Relaxed structures: GaSb/In0.0625Al0.9375As on In0.553Ga0.447As(110)

Each layer is strained to the substrate's lattice, and an alloy is one quasirandom cell.

Bulk GaSb, strained in its (110) plane (GaSb), relaxed in r2SCAN+rVV10:
{"group": "Imm2", "cell": {"a": 4.166, "b": 4.421, "c": 5.892}, "sites": [["Ga", "2b", 0, 0.5, 0.005], ["Sb", "2a", 0, 0, 0.245]]}

Bulk In0.0625Al0.9375As, strained in its (110) plane (In0.0625Al0.9375As), relaxed in r2SCAN+rVV10:
{"group": "Pmm2", "cell": {"a": 7.904, "b": 8.333, "c": 11.784}, "sites": [["Al", "1a", 0, 0, 0.4987], ["Al", "1b", 0, 0.5, 0.4984], ["Al", "1b", 0, 0.5, 0.9983], ["Al", "1c", 0.5, 0, 0.4988], ["Al", "1c", 0.5, 0, 0.9997], ["Al", "1d", 0.5, 0.5, 0.4979], ["Al", "1d", 0.5, 0.5, 0.9987], ["Al", "4i", 0.2515, 0.2515, 0.2504], ["Al", "4i", 0.2524, 0.2519, 0.7465], ["As", "2e", 0.2501, 0, 0.6266], ["As", "2e", 0.2609, 0, 0.1338], ["As", "2f", 0.2499, 0.5, 0.1266], ["As", "2f", 0.2518, 0.5, 0.6246], ["As", "2g", 0, 0.2502, 0.3768], ["As", "2g", 0, 0.2624, 0.8691], ["As", "2h", 0.5, 0.2496, 0.8769], ["As", "2h", 0.5, 0.2512, 0.3783], ["In", "1a", 0, 0, 0.9965]]}

A superlattice of the two layers (30 Al, 32 As, 32 Ga, 2 In and 32 Sb atoms), relaxed in r2SCAN:
128
Lattice="8.3325 0 0 0 11.784 0 0 0 33.4913" pbc="T T T"
Ga 4.166 0.099 1.032
Ga 0 5.991 1.03
Ga 4.166 5.993 1.035
Ga 0 0.098 1.057
Sb 2.084 4.425 1.082
Sb 6.248 4.425 1.082
Sb 2.083 10.317 1.085
Sb 6.25 10.317 1.085
Sb 0 1.504 3.283
Sb 4.166 1.498 3.272
Ga 2.085 3.046 3.314
Ga 6.248 3.046 3.314
Sb 0 7.389 3.272
Sb 4.166 7.389 3.275
Ga 2.084 8.933 3.313
Ga 6.249 8.933 3.313
Ga 0 0.09 5.496
Ga 4.166 0.09 5.496
Sb 2.084 4.449 5.525
Sb 6.249 4.449 5.525
Ga 0 5.983 5.496
Ga 4.166 5.982 5.495
Sb 2.083 10.339 5.525
Sb 6.25 10.339 5.525
Sb 0 1.505 7.705
Sb 4.166 1.5 7.717
Ga 2.084 3.035 7.736
Ga 6.248 3.034 7.736
Sb 0 7.389 7.718
Sb 4.166 7.39 7.712
Ga 2.083 8.922 7.735
Ga 6.249 8.922 7.735
Ga 0 0.085 9.906
Ga 4.166 0.086 9.932
Ga 0 5.979 9.937
Ga 4.166 5.98 9.925
Sb 2.082 10.338 9.947
Sb 6.25 10.338 9.947
Sb 2.084 4.445 9.952
Sb 6.249 4.445 9.952
Sb 0 1.49 12.113
Sb 4.166 1.492 12.15
Sb 4.166 7.407 12.127
Ga 2.082 3.024 12.165
Ga 6.251 3.024 12.165
Sb 0 7.393 12.151
Ga 2.08 8.933 12.171
Ga 6.253 8.933 12.171
Ga 0 0.086 14.318
Ga 4.166 5.982 14.317
Ga 4.166 0.094 14.369
Sb 2.089 4.444 14.379
Sb 6.244 4.444 14.379
Ga 0 5.982 14.363
Sb 2.085 10.329 14.404
Sb 6.247 10.329 14.404
Sb 0 1.555 16.48
Sb 4.166 1.471 16.606
Ga 2.104 3.069 16.633
Ga 6.228 3.069 16.633
Sb 4.166 7.313 16.567
Sb 0 7.356 16.601
Ga 2.104 8.895 16.624
Ga 6.228 8.895 16.624
As 2.083 4.402 18.713
As 6.249 4.402 18.713
Al 4.166 5.781 18.745
As 2.181 10.205 18.701
As 6.151 10.205 18.702
In 0 11.675 18.699
Al 0 5.785 18.75
Al 4.166 11.673 18.75
As 4.166 1.445 20.679
Al 2.094 2.883 20.671
Al 6.239 2.883 20.671
As 0 7.337 20.679
As 4.166 7.313 20.688
Al 2.097 8.733 20.672
Al 6.235 8.733 20.672
As 0 1.524 20.751
As 2.092 4.406 22.628
As 6.241 4.406 22.628
Al 0 5.826 22.644
Al 4.166 5.814 22.644
As 2.081 10.282 22.625
As 6.252 10.282 22.625
Al 0 11.727 22.639
Al 4.166 11.715 22.644
As 0 1.521 24.535
As 4.166 1.442 24.614
Al 2.095 2.899 24.592
Al 6.238 2.899 24.592
As 0 7.335 24.613
As 4.166 7.31 24.603
Al 2.099 8.747 24.583
Al 6.234 8.747 24.583
As 2.083 4.389 26.577
As 6.249 4.389 26.577
Al 0 5.825 26.584
Al 4.166 5.82 26.589
As 2.187 10.191 26.577
As 6.146 10.191 26.577
In 0 11.695 26.61
Al 4.166 11.715 26.586
As 4.166 1.446 28.559
Al 2.097 2.904 28.565
Al 6.236 2.904 28.565
As 0 7.329 28.56
As 4.166 7.297 28.585
Al 2.101 8.737 28.564
Al 6.232 8.737 28.564
As 0 1.532 28.683
As 2.088 4.405 30.529
As 6.245 4.405 30.529
Al 0 5.814 30.531
As 2.082 10.287 30.501
As 6.251 10.287 30.501
Al 4.166 11.703 30.522
Al 4.166 5.809 30.56
Al 0 11.708 30.561
Al 2.081 2.838 32.44
Al 6.251 2.838 32.44
Al 2.081 8.742 32.434
Al 6.251 8.742 32.434
As 0 1.455 32.499
As 4.166 1.458 32.463
As 0 7.358 32.465
As 4.166 7.367 32.478
